Relaxed crystal structures

Ag5(PO4)Te (P4/nmm), relaxed in HSE06:
{"group": "P4/nmm", "origin": 2, "cell": {"a": 7.084, "c": 7.406}, "sites": [["Ag", "2c", 0.25, 0.25, 0.0348], ["Ag", "8j", 0.0206, 0.0206, 0.2978], ["P", "2a", 0.75, 0.25, 0], ["O", "8i", 0.25, 0.57, 0.8816], ["Te", "2c", 0.25, 0.25, 0.4904]]}

AgP2 (P21/c), relaxed in HSE06:
{"group": "P2_1/c", "cell": {"a": 6.231, "b": 5.084, "c": 7.838, "beta": 113.13}, "sites": [["Ag", "4e", 0.1442, 0.4494, 0.4024], ["P", "4e", 0.2782, 0.7681, 0.7004], ["P", "4e", 0.4124, 0.092, 0.5851]]}

Ag2Te (P21/c), relaxed in HSE06:
{"group": "P2_1/c", "cell": {"a": 8.382, "b": 4.518, "c": 9.109, "beta": 125.64}, "sites": [["Ag", "4e", 0.0286, 0.1281, 0.3732], ["Ag", "4e", 0.3399, 0.8553, 0.9943], ["Te", "4e", 0.2673, 0.1495, 0.2421]]}

Ag2Te (P21/c), relaxed in HSE06:
{"group": "P2_1/c", "cell": {"a": 4.841, "b": 7.915, "c": 9.768, "beta": 124.97}, "sites": [["Ag", "4e", 0.2707, 0.0717, 0.3245], ["Ag", "4e", 0.8807, 0.3237, 0.4611], ["Te", "4e", 0.5878, 0.2215, 0.134]]}

Ag2Te (Cmcm), no spin, relaxed in HSE06:
{"group": "Cmcm", "cell": {"a": 4.823, "b": 8.414, "c": 8.382}, "sites": [["Ag", "4a", 0, 0, 0], ["Ag", "4c", 0, 0.5342, 0.25], ["Te", "4c", 0, 0.1975, 0.25]]}

AgP3 (I-42d), relaxed in r2SCAN:
{"group": "I-42d", "cell": {"a": 5.599, "c": 9.943}, "sites": [["Ag", "4a", 0, 0, 0], ["P", "4b", 0, 0, 0.5], ["P", "8d", 0.2906, 0.25, 0.125]]}

AgP2 (P21/c), relaxed in HSE06:
{"group": "P2_1/c", "cell": {"a": 6.056, "b": 5.133, "c": 7.843, "beta": 103.06}, "sites": [["Ag", "4e", 0.1661, 0.4636, 0.4038], ["P", "4e", 0.2789, 0.7829, 0.1943], ["P", "4e", 0.421, 0.0977, 0.3735]]}

Ag2Te (Cmcm), relaxed in HSE06:
{"group": "Cmcm", "cell": {"a": 4.823, "b": 8.415, "c": 8.384}, "sites": [["Ag", "4a", 0, 0, 0], ["Ag", "4c", 0, 0.4659, 0.25], ["Te", "4c", 0, 0.8026, 0.25]]}

Ag2Te (P4/nmm), no spin, relaxed in HSE06:
{"group": "P4/nmm", "origin": 2, "cell": {"a": 6.074, "c": 4.91}, "sites": [["Ag", "4d", 0, 0, 0], ["Te", "2c", 0.25, 0.25, 0.3338]]}

Ag2Te (P21/c), relaxed in HSE06:
{"group": "P2_1/c", "cell": {"a": 8.507, "b": 4.915, "c": 8.008, "beta": 109.59}, "sites": [["Ag", "4e", 0.0651, 0.0763, 0.3559], ["Ag", "4e", 0.2103, 0.9294, 0.0655], ["Te", "4e", 0.2781, 0.0589, 0.752]]}

Ag7(PO4)Te2 (R3), relaxed in HSE06:
{"group": "R3", "cell": {"a": 8.025, "c": 17.044}, "sites": [["Ag", "3a", 0, 0, 0.119], ["Ag", "9b", 0.9492, 0.6643, 0.2047], ["Ag", "9b", 0.6241, 0.6628, 0.2806], ["P", "3a", 0, 0, 0.4984], ["O", "3a", 0, 0, 0.5925], ["O", "9b", 0.7888, 0.9007, 0.4719], ["Te", "3a", 0, 0, 0.9635], ["Te", "3a", 0, 0, 0.2779]]}

Ag3P2Te (P21/c), relaxed in r2SCAN:
{"group": "P2_1/c", "cell": {"a": 14.195, "b": 5.089, "c": 7.758, "beta": 108.83}, "sites": [["Ag", "4e", 0.0318, 0.0877, 0.7007], ["Ag", "4e", 0.1225, 0.8997, 0.0978], ["Ag", "4e", 0.3506, 0.471, 0.8733], ["Te", "4e", 0.1675, 0.0876, 0.4636], ["P", "4e", 0.4051, 0.7728, 0.6708], ["P", "4e", 0.4611, 0.0939, 0.8636]]}

Ag2Te (C2/c), no spin, relaxed in HSE06:
{"group": "C2/c", "cell": {"a": 4.9, "b": 8.359, "c": 9.537, "beta": 97.9}, "sites": [["Ag", "4a", 0, 0, 0], ["Ag", "4e", 0, 0.7974, 0.25], ["Te", "4e", 0, 0.1447, 0.25]]}

Ag2Te (Pbcm), relaxed in HSE06:
{"group": "Pbcm", "cell": {"a": 4.79, "b": 8.372, "c": 8.606}, "sites": [["Ag", "4a", 0, 0, 0], ["Ag", "4d", 0.8316, 0.2503, 0.25], ["Te", "4d", 0.6871, 0.9316, 0.25]]}

Ag2O (Pn-3m), relaxed in HSE06:
{"group": "Pn-3m", "origin": 2, "cell": {"a": 4.79}, "sites": [["Ag", "4b", 0, 0, 0], ["O", "2a", 0.25, 0.25, 0.25]]}
